Relaxed point defects in Gd2Ni2Mg (P4/mbm)

Each is one defect in a periodic cell, named by the atoms that it adds and removes. Nearby atoms may have rearranged, and its site needn't be the most stable one. Unless it was free, the lattice is the bulk crystal's, which may come from another functional.

One interstitial H atom (Gd16HMg8Ni16), relaxed in r2SCAN with the lattice free:
41
Lattice="0 0 7.5604 7.3524 -7.3489 0 7.3522 7.3487 -11.3406" pbc="T T T"
Gd 8.655 4.911 -9.461
Ni 11.919 0.836 -7.565
Mg 11.04 3.645 -7.571
Ni 6.5 4.529 -7.602
Mg 7.364 7.32 -7.57
Ni 8.221 2.766 -7.546
Gd 12.273 -1.379 -5.68
Gd 9.781 1.246 -5.68
Gd 6.005 2.432 -5.68
Gd 8.628 4.897 -5.68
Ni 10.157 -0.884 -3.768
Mg 7.364 -0.029 -3.833
Ni 4.571 0.825 -3.768
Ni 11.919 0.836 -3.796
Ni 8.221 2.766 -3.815
Mg 11.04 3.645 -3.79
Ni 6.5 4.529 -3.759
Mg 7.364 7.319 -3.79
Mg 3.688 3.645 -3.641
Gd 8.606 -2.415 -1.9
Gd 4.967 -1.33 -1.9
Gd 12.318 -1.279 -1.9
Gd 2.41 1.221 -1.9
Gd 9.761 1.271 -1.9
Gd 6.122 2.357 -1.9
Mg 3.688 3.645 -0.16
Ni 8.228 -4.588 -0.042
Ni 6.506 -2.824 0.014
Ni 2.809 -0.895 -0.004
Ni 10.157 -0.884 -0.032
Mg 7.364 -0.029 0.032
Ni 4.571 0.825 -0.032
Gd 6.1 -4.956 1.88
Gd 8.723 -2.49 1.88
Gd 4.947 -1.305 1.88
Gd 2.455 1.321 1.88
H 3.688 3.645 1.88
Ni 6.506 -2.825 3.746
Ni 8.228 -4.588 3.802
Ni 2.809 -0.895 3.764
Gd 6.073 -4.969 5.66
